Relaxed structures from a DFT study of dicobalt hexacarbonyl tert-butylacetylene adsorbed on hydroxylated bixbyite Y2O3(111), with 3.1 bridging OH per nm²

They can include metastable forms and reference structures, such as a clean host or a free molecule. Learned potentials proposed many of the starting structures, and made any amorphous part.

A slab (C12Co2H22O84Y48), relaxed in r2SCAN+rVV10 with the first 49 atoms held:
168
Lattice="14.9658 0 0 -7.4829 12.9608 0 0 0 35" pbc="T T F"
H -1.825 3.313 5.002
H 5.525 9.718 5.001
H -3.696 12.884 5
H 0.259 6.599 5.153
H -1.896 9.438 5.152
H 1.629 9.884 5.155
O -1.912 3.443 5.949
O 5.454 9.578 5.948
O -3.539 12.895 5.947
O 0.044 6.606 6.089
O -1.782 9.615 6.089
O 1.737 9.692 6.09
O 3.625 6.319 6.573
O -3.821 6.657 6.573
O 0.195 12.936 6.573
O 10.947 0.073 6.771
O 9.253 3.142 6.771
O 2.075 3.438 6.77
O 5.58 3.372 6.772
O 7.615 6.438 6.772
O 9.425 9.44 6.77
Y -1.958 5.545 7.085
Y 3.656 8.487 7.086
Y -1.699 11.879 7.085
Y 3.739 2.058 7.239
Y 7.326 2.067 7.162
Y 11.31 2.204 7.24
Y 9.509 5.306 7.162
Y 5.612 5.577 7.162
Y 7.397 8.688 7.24
Y 1.765 5.472 7.426
Y -0.001 8.637 7.362
Y -3.624 8.691 7.426
Y 1.857 11.748 7.427
Y 0.221 2.395 7.503
Y -5.519 11.567 7.505
Y 5.295 11.95 7.504
O 1.839 0.818 7.775
O 13.335 1.179 7.775
O 7.274 10.954 7.776
O 5.481 0.798 8.087
O 11.531 4.343 8.086
O -0.264 4.528 8.118
O 5.435 7.81 8.087
O 3.69 10.464 8.118
O -3.429 10.92 8.118
O -1.657 7.545 8.301
O 1.773 7.75 8.301
O -0.12 10.617 8.302
O 7.565 2.323 9.299
O 5.701 5.245 9.307
O 9.172 5.399 9.305
O 11.031 1.928 9.471
O 3.634 2.443 9.472
O 7.776 8.586 9.481
O 2.057 5.17 9.645
O -4.037 8.605 9.643
O 1.995 12.149 9.639
O 0.232 2.157 9.733
O -5.747 11.679 9.742
O 5.498 12.071 9.739
Y 2.096 0.943 10.111
Y 13.096 1.348 10.113
Y 7.252 10.664 10.101
Y 5.61 1.337 10.183
Y 10.993 4.192 10.186
Y 5.848 7.413 10.191
Y 0.009 4.34 10.332
Y -3.739 10.78 10.334
Y 3.715 10.802 10.331
Y 7.485 4.314 10.358
Y 9.13 1.222 10.467
Y 3.978 4.431 10.468
Y 9.355 7.293 10.491
Y -2.091 7.681 10.546
Y 0.195 10.95 10.517
Y 1.9 7.311 10.553
O -0.178 6.511 10.945
O 1.945 9.54 10.916
O -1.762 9.903 10.924
O 4.016 0.016 11.008
O 12.934 3.476 11.001
O 5.483 9.449 11.043
O 7.183 0.077 11.16
O 11.314 6.187 11.182
O 3.971 6.697 11.221
O 5.777 3.22 11.378
O 9.272 3.394 11.382
O 7.402 6.332 11.379
O 13.178 0.855 12.339
O 1.626 1.094 12.345
O 7.575 10.966 12.374
O 9.549 0.832 12.546
O 0.275 4.122 12.522
O -4.063 10.637 12.541
O 3.417 4.241 12.573
O 9.474 7.832 12.598
O 3.762 11.061 12.575
O -1.851 7.786 12.817
O 0.169 10.683 12.802
O 1.754 7.507 12.886
Y -1.756 3.169 13.208
Y -0.172 6.264 13.208
Y 2.054 9.745 13.167
Y 5.709 9.935 13.195
Y -1.969 9.981 13.2
Y -3.875 12.882 13.218
Y 14.955 0.01 13.304
Y 3.623 6.233 13.426
Y -3.718 6.576 13.425
Y 0.065 12.932 13.406
Y 9.365 3.051 13.534
Y 5.462 3.277 13.532
Y 7.65 6.544 13.529
Y 11.298 0.152 13.582
Y 1.915 3.043 13.581
Y 9.199 9.703 13.604
O 5.726 5.444 13.833
O 7.355 2.194 13.897
O -2.04 5.205 13.863
O 9.401 5.253 13.904
O -1.955 12.142 13.854
O 3.795 1.95 14.083
O 11.359 2.312 14.074
O 7.233 8.652 14.064
O 3.949 8.763 14.379
O 5.764 11.911 14.529
O -0.064 2.021 14.56
O 1.732 5.163 14.62
O -5.704 11.97 14.558
O 1.926 12.094 14.616
O -3.888 8.72 14.691
O -0.172 8.717 15.139
H -0.292 2.055 15.493
H 1.907 5.484 15.51
C 3.452 8.202 15.477
H 1.808 11.738 15.502
H 5.707 11.737 15.474
H -5.59 12.151 15.495
H -3.648 8.74 15.623
O 3.657 6.989 15.66
C 0.837 8.98 15.681
Co 2.27 9.181 16.629
C 3.346 10.557 16.739
O 4.126 11.403 16.864
H 5.393 8.806 17.584
H 1.448 6.721 17.685
H 5.032 7.085 17.727
O -1.758 9.182 17.723
C 1.783 7.732 17.848
C -0.678 9.234 18.11
C 5.208 7.998 18.294
C 2.763 8.445 18.392
Co 0.982 9.297 18.731
H 6.105 7.868 18.905
C 1.389 11.004 18.95
O 1.65 12.113 19.083
C 4.02 8.325 19.21
H 4.419 10.464 19.307
H 3.651 6.23 19.672
C 4.312 9.614 19.98
C 3.828 7.167 20.202
C 0.731 8.787 20.389
H 5.242 9.505 20.542
H 3.51 9.838 20.686
H 4.727 7.053 20.813
H 2.987 7.352 20.871
O 0.535 8.481 21.476

A slab (C12Co2H22O84Y48), relaxed in r2SCAN+rVV10 with the first 49 atoms held:
168
Lattice="14.9658 0 0 -7.4829 12.9608 0 0 0 35" pbc="T T F"
H -1.825 3.313 5.002
H 5.525 9.718 5.001
H -3.696 12.884 5
H 0.259 6.599 5.153
H -1.896 9.438 5.152
H 1.629 9.884 5.155
O -1.912 3.443 5.949
O 5.454 9.578 5.948
O -3.539 12.895 5.947
O 0.044 6.606 6.089
O -1.782 9.615 6.089
O 1.737 9.692 6.09
O 3.625 6.319 6.573
O -3.821 6.657 6.573
O 0.195 12.936 6.573
O 10.947 0.073 6.771
O 9.253 3.142 6.771
O 2.075 3.438 6.77
O 5.58 3.372 6.772
O 7.615 6.438 6.772
O 9.425 9.44 6.77
Y -1.958 5.545 7.085
Y 3.656 8.487 7.086
Y -1.699 11.879 7.085
Y 3.739 2.058 7.239
Y 7.326 2.067 7.162
Y 11.31 2.204 7.24
Y 9.509 5.306 7.162
Y 5.612 5.577 7.162
Y 7.397 8.688 7.24
Y 1.765 5.472 7.426
Y -0.001 8.637 7.362
Y -3.624 8.691 7.426
Y 1.857 11.748 7.427
Y 0.221 2.395 7.503
Y -5.519 11.567 7.505
Y 5.295 11.95 7.504
O 1.839 0.818 7.775
O 13.335 1.179 7.775
O 7.274 10.954 7.776
O 5.481 0.798 8.087
O 11.531 4.343 8.086
O -0.264 4.528 8.118
O 5.435 7.81 8.087
O 3.69 10.464 8.118
O -3.429 10.92 8.118
O -1.657 7.545 8.301
O 1.773 7.75 8.301
O -0.12 10.617 8.302
O 7.595 2.291 9.319
O 5.709 5.241 9.302
O 9.174 5.391 9.312
O 11.026 1.926 9.488
O 3.639 2.44 9.471
O 7.786 8.574 9.477
O 2.04 5.158 9.632
O -4.042 8.603 9.642
O 0.223 2.146 9.734
O -5.737 11.686 9.73
O 5.504 12.08 9.741
O 1.998 12.152 9.66
Y 2.101 0.944 10.112
Y 13.085 1.333 10.113
Y 7.256 10.656 10.112
Y 5.628 1.335 10.194
Y 10.988 4.198 10.186
Y 5.846 7.413 10.19
Y 0.018 4.33 10.299
Y -3.744 10.788 10.32
Y 3.734 10.775 10.315
Y 7.478 4.316 10.356
Y 9.143 1.207 10.54
Y 3.968 4.441 10.47
Y 1.877 7.302 10.534
Y 9.346 7.29 10.507
Y -2.106 7.685 10.534
Y 0.218 10.931 10.549
O -0.221 6.482 10.906
O 1.965 9.52 10.911
O -1.765 9.903 10.91
O 4.029 0.026 11.007
O 12.94 3.471 10.994
O 5.498 9.448 10.996
O 7.222 0.07 11.232
O 11.322 6.19 11.184
O 3.938 6.7 11.176
O 5.762 3.238 11.359
O 9.271 3.379 11.395
O 7.39 6.325 11.405
O 1.621 1.101 12.346
O 7.621 10.984 12.34
O 13.122 0.905 12.409
O 0.273 4.109 12.514
O -4.064 10.675 12.517
O 3.794 11.101 12.512
O 3.404 4.276 12.562
O 9.495 7.841 12.603
O 9.595 0.902 12.709
O 1.632 7.462 12.85
O 0.167 10.638 12.837
O -1.827 7.793 12.855
Y -1.641 3.185 13.145
Y -0.203 6.255 13.141
Y 2.17 9.654 13.176
Y 5.646 9.807 13.216
Y -2.004 10.008 13.164
Y -3.876 12.9 13.213
Y 7.47 12.945 13.303
Y 3.638 6.426 13.415
Y -3.734 6.593 13.441
Y 9.229 3.08 13.534
Y 5.398 3.345 13.507
Y 0.079 12.863 13.475
Y 1.95 3.066 13.585
Y 7.634 6.559 13.579
Y 9.186 9.733 13.58
Y 3.844 12.939 13.625
O 7.284 2.235 13.802
O -2.061 5.158 13.812
O 9.398 5.238 13.808
O 5.682 5.499 13.882
O 4.012 8.55 13.859
O -1.954 12.15 13.87
O 3.791 1.964 14.093
O 7.299 8.66 14.089
O 11.379 2.425 14.365
O 5.792 11.801 14.526
O -0.052 2.033 14.556
O -3.829 8.834 14.644
O 2.06 11.67 14.591
O -5.704 11.995 14.554
O 1.854 5.205 14.68
H -0.244 2.12 15.496
H 2.026 11.743 15.549
H 5.767 11.75 15.486
H -5.593 12.182 15.491
H 1.761 5.319 15.63
H -3.699 8.72 15.59
C 11.308 2.054 15.654
O 11.387 0.821 15.862
O 8.029 0.618 16.126
O 11.203 6.148 16.099
C 11.155 5.017 16.347
O 7.829 5.645 16.276
C 8.316 1.633 16.602
C 8.177 4.624 16.683
Co 11.106 3.4 17.034
C 12.778 3.146 17.296
O -1.044 2.982 17.369
Co 8.669 3.118 17.467
H 2.981 12.852 17.89
C 10.264 2.53 18.548
C 10.135 3.863 18.613
C 7.392 3.038 18.659
H 8.924 0.042 18.758
C 10.01 0.045 18.869
H 12.537 0.985 18.852
H 10.052 4.672 19.322
O 6.526 3.004 19.41
C 10.49 1.365 19.475
H 2.803 12.176 19.524
C 11.996 1.263 19.757
H 12.395 2.21 20.124
H 12.174 0.496 20.515
H 8.674 1.713 20.63
C 9.749 1.627 20.793
H 10.101 2.547 21.264
H 9.919 0.799 21.486

A slab (C12Co2H22O84Y48), relaxed in r2SCAN+rVV10 with the first 49 atoms held:
168
Lattice="14.9658 0 0 -7.4829 12.9608 0 0 0 35" pbc="T T F"
H -1.825 3.313 5.002
H 5.525 9.718 5.001
H -3.696 12.884 5
H 0.259 6.599 5.153
H -1.896 9.438 5.152
H 1.629 9.884 5.155
O -1.912 3.443 5.949
O 5.454 9.578 5.948
O -3.539 12.895 5.947
O 0.044 6.606 6.089
O -1.782 9.615 6.089
O 1.737 9.692 6.09
O 3.625 6.319 6.573
O -3.821 6.657 6.573
O 0.195 12.936 6.573
O 10.947 0.073 6.771
O 9.253 3.142 6.771
O 2.075 3.438 6.77
O 5.58 3.372 6.772
O 7.615 6.438 6.772
O 9.425 9.44 6.77
Y -1.958 5.545 7.085
Y 3.656 8.487 7.086
Y -1.699 11.879 7.085
Y 3.739 2.058 7.239
Y 7.326 2.067 7.162
Y 11.31 2.204 7.24
Y 9.509 5.306 7.162
Y 5.612 5.577 7.162
Y 7.397 8.688 7.24
Y 1.765 5.472 7.426
Y -0.001 8.637 7.362
Y -3.624 8.691 7.426
Y 1.857 11.748 7.427
Y 0.221 2.395 7.503
Y -5.519 11.567 7.505
Y 5.295 11.95 7.504
O 1.839 0.818 7.775
O 13.335 1.179 7.775
O 7.274 10.954 7.776
O 5.481 0.798 8.087
O 11.531 4.343 8.086
O -0.264 4.528 8.118
O 5.435 7.81 8.087
O 3.69 10.464 8.118
O -3.429 10.92 8.118
O -1.657 7.545 8.301
O 1.773 7.75 8.301
O -0.12 10.617 8.302
O 7.569 2.318 9.307
O 5.705 5.245 9.312
O 9.173 5.398 9.31
O 11.022 1.928 9.471
O 3.644 2.442 9.467
O 7.778 8.584 9.481
O 2.055 5.162 9.64
O -4.035 8.604 9.643
O 1.991 12.145 9.645
O 0.231 2.15 9.729
O -5.741 11.683 9.733
O 5.493 12.075 9.736
Y 2.105 0.947 10.104
Y 13.09 1.349 10.104
Y 7.251 10.666 10.095
Y 5.619 1.338 10.188
Y 10.989 4.192 10.186
Y 5.847 7.423 10.206
Y 0.007 4.326 10.323
Y -3.743 10.786 10.321
Y 3.723 10.796 10.338
Y 7.484 4.322 10.374
Y 9.13 1.217 10.483
Y 3.98 4.425 10.466
Y 1.885 7.3 10.536
Y 9.349 7.294 10.5
Y -2.092 7.682 10.543
Y 0.205 10.945 10.522
O -0.198 6.495 10.924
O 1.946 9.534 10.927
O -1.761 9.906 10.916
O 4.025 0.017 10.999
O 12.93 3.478 10.994
O 5.489 9.468 11.035
O 7.184 0.063 11.185
O 11.325 6.191 11.188
O 3.949 6.684 11.21
O 5.78 3.219 11.395
O 9.274 3.382 11.387
O 7.403 6.339 11.393
O 13.172 0.87 12.32
O 1.66 1.128 12.33
O 7.61 11.009 12.343
O 0.27 4.105 12.511
O -4.059 10.657 12.523
O 9.539 0.814 12.574
O 3.406 4.231 12.563
O 9.494 7.843 12.601
O 3.752 11.059 12.588
O 0.177 10.646 12.839
O 1.71 7.484 12.851
O -1.817 7.803 12.857
Y -1.766 3.164 13.202
Y -0.178 6.231 13.177
Y 2.059 9.695 13.169
Y -2 10.004 13.163
Y 5.739 10.022 13.209
Y -3.865 12.902 13.213
Y 0.012 0.048 13.273
Y 3.601 6.242 13.391
Y -3.727 6.574 13.423
Y 0.081 12.916 13.428
Y 9.362 3.053 13.54
Y 11.319 0.147 13.584
Y 1.922 3.043 13.581
Y 5.459 3.295 13.555
Y 7.643 6.569 13.572
Y 9.197 9.727 13.585
O 5.691 5.48 13.805
O 7.353 2.184 13.919
O -2.048 5.199 13.861
O 9.411 5.255 13.879
O -1.948 12.144 13.859
O 4.107 8.422 14.036
O 7.264 8.7 14.027
O 3.804 1.955 14.086
O 11.353 2.309 14.082
O -0.055 2.052 14.546
O -5.691 11.995 14.535
O 5.825 12.095 14.522
O 1.714 5.207 14.604
O -3.875 8.755 14.688
O 1.984 11.981 14.669
C 4.305 8.76 15.31
H 5.773 11.69 15.395
H -0.31 1.995 15.471
H 1.729 5.395 15.547
O 4.753 9.9 15.497
H -5.634 12.169 15.479
H -3.716 8.765 15.635
H 1.944 11.796 15.612
O 1.336 8.636 15.69
O 7.356 6.503 16.227
C 2.265 8.151 16.221
O 4.215 4.713 16.43
C 4.08 5.861 16.43
Co 3.783 7.578 16.745
C 6.697 7.087 16.976
H 2.577 10.637 17.295
O 6.794 10.742 17.489
C 6.353 9.702 17.705
H 4.092 11.231 17.969
Co 5.791 8.073 18.108
C 3.095 10.875 18.227
C 3.901 8.512 18.464
H 1.192 8.898 18.542
C 4.098 7.196 18.623
H 2.555 11.679 18.733
C 3.16 9.639 19.122
H 3.906 6.386 19.308
C 1.737 9.163 19.45
C 6.575 7.748 19.642
H 1.187 9.959 19.957
H 1.761 8.289 20.102
H 4.891 10.36 20.228
C 3.885 9.989 20.43
O 7.089 7.513 20.64
H 3.33 10.763 20.965
H 3.967 9.113 21.076

A slab (C12Co2H22O84Y48), relaxed in r2SCAN+rVV10 with the first 49 atoms held:
168
Lattice="14.9658 0 0 -7.4829 12.9608 0 0 0 35" pbc="T T F"
H -1.825 3.313 5.002
H 5.525 9.718 5.001
H -3.696 12.884 5
H 0.259 6.599 5.153
H -1.896 9.438 5.152
H 1.629 9.884 5.155
O -1.912 3.443 5.949
O 5.454 9.578 5.948
O -3.539 12.895 5.947
O 0.044 6.606 6.089
O -1.782 9.615 6.089
O 1.737 9.692 6.09
O 3.625 6.319 6.573
O -3.821 6.657 6.573
O 0.195 12.936 6.573
O 10.947 0.073 6.771
O 9.253 3.142 6.771
O 2.075 3.438 6.77
O 5.58 3.372 6.772
O 7.615 6.438 6.772
O 9.425 9.44 6.77
Y -1.958 5.545 7.085
Y 3.656 8.487 7.086
Y -1.699 11.879 7.085
Y 3.739 2.058 7.239
Y 7.326 2.067 7.162
Y 11.31 2.204 7.24
Y 9.509 5.306 7.162
Y 5.612 5.577 7.162
Y 7.397 8.688 7.24
Y 1.765 5.472 7.426
Y -0.001 8.637 7.362
Y -3.624 8.691 7.426
Y 1.857 11.748 7.427
Y 0.221 2.395 7.503
Y -5.519 11.567 7.505
Y 5.295 11.95 7.504
O 1.839 0.818 7.775
O 13.335 1.179 7.775
O 7.274 10.954 7.776
O 5.481 0.798 8.087
O 11.531 4.343 8.086
O -0.264 4.528 8.118
O 5.435 7.81 8.087
O 3.69 10.464 8.118
O -3.429 10.92 8.118
O -1.657 7.545 8.301
O 1.773 7.75 8.301
O -0.12 10.617 8.302
O 7.587 2.286 9.336
O 5.703 5.219 9.317
O 9.168 5.374 9.311
O 11.006 1.917 9.51
O 3.662 2.447 9.492
O 7.774 8.583 9.473
O 2.066 5.154 9.638
O -4.048 8.602 9.623
O 0.233 2.151 9.727
O -5.745 11.693 9.727
O 5.505 12.081 9.724
O 1.979 12.161 9.664
Y 2.098 0.949 10.112
Y 13.091 1.34 10.116
Y 7.248 10.669 10.113
Y 5.625 1.319 10.204
Y 10.989 4.174 10.194
Y 5.832 7.429 10.188
Y 0.016 4.327 10.311
Y -3.758 10.788 10.312
Y 3.729 10.81 10.319
Y 7.496 4.309 10.372
Y 3.973 4.444 10.492
Y 1.882 7.304 10.534
Y 9.344 7.297 10.473
Y -2.102 7.678 10.509
Y 0.207 10.904 10.521
Y 9.108 1.204 10.591
O -0.209 6.494 10.89
O 1.974 9.524 10.902
O -1.784 9.895 10.888
O 4.015 0.022 10.998
O -2.012 3.485 10.979
O 5.485 9.464 11.008
O 7.186 0.02 11.225
O 11.314 6.194 11.158
O 3.942 6.698 11.187
O 9.267 3.383 11.442
O 7.382 6.337 11.373
O 5.844 3.19 11.486
O 13.177 0.86 12.342
O 1.633 1.124 12.349
O 7.607 11.003 12.348
O 0.316 4.149 12.511
O -4.105 10.666 12.497
O 3.77 11.197 12.499
O 3.46 4.289 12.61
O 9.47 7.886 12.554
O 9.381 0.9 12.8
O -1.831 7.787 12.807
O 0.139 10.533 12.838
O 1.646 7.468 12.853
Y -0.2 6.258 13.133
Y -2.069 9.964 13.141
Y -1.703 3.177 13.181
Y 2.196 9.667 13.166
Y 5.627 9.895 13.212
Y -3.891 12.903 13.203
Y 14.95 0.014 13.303
Y 3.635 6.472 13.431
Y -3.714 6.614 13.381
Y 7.633 6.625 13.503
Y 0.082 12.615 13.486
Y 11.299 0.144 13.636
Y 1.932 3.082 13.595
Y 9.483 3.13 13.62
Y 5.334 3.431 13.57
Y 9.16 9.754 13.575
O -2.061 5.21 13.829
O 9.421 5.35 13.781
O 4.023 8.593 13.848
O -2.006 12.076 13.794
O 11.411 2.38 13.947
O 5.693 5.561 13.912
O 3.807 1.977 14.095
O 7.269 8.696 14.076
O 7.365 2.534 14.523
O 5.738 11.909 14.545
O -0.039 2.051 14.557
O -3.853 8.764 14.64
O 2.047 11.63 14.587
O -5.699 11.996 14.556
O 1.914 5.213 14.706
H -0.346 2.13 15.466
H 9.245 4.836 15.537
H 1.932 11.66 15.541
H 5.75 11.788 15.498
H -5.582 12.185 15.492
O 7.306 0.602 15.595
C 7.716 1.778 15.576
H -3.707 8.734 15.591
H 1.799 5.338 15.652
O 11.109 0.539 16.176
H 6.04 4.59 16.285
C 10.258 1.313 16.395
C 9.149 4.207 16.422
O 12.895 3.181 16.823
Co 8.978 2.351 16.905
H 7.404 6.558 16.981
H 5.861 3.164 17.346
C 11.887 3.531 17.259
C 5.953 4.252 17.323
C 8.401 4.105 17.525
H 5.043 4.687 17.745
Co 10.369 4.101 17.963
C 7.287 6.246 18.023
O -3.982 6.928 18.017
C 7.174 4.719 18.134
C 10.721 5.807 18.052
C 8.231 1.418 18.207
H 6.383 6.718 18.416
H 8.141 6.617 18.593
O 7.728 0.794 19.025
C 10.29 3.481 19.623
C 6.998 4.33 19.6
H 6.923 3.249 19.719
H 6.087 4.78 20
H 7.841 4.681 20.197
O 10.231 3.063 20.689
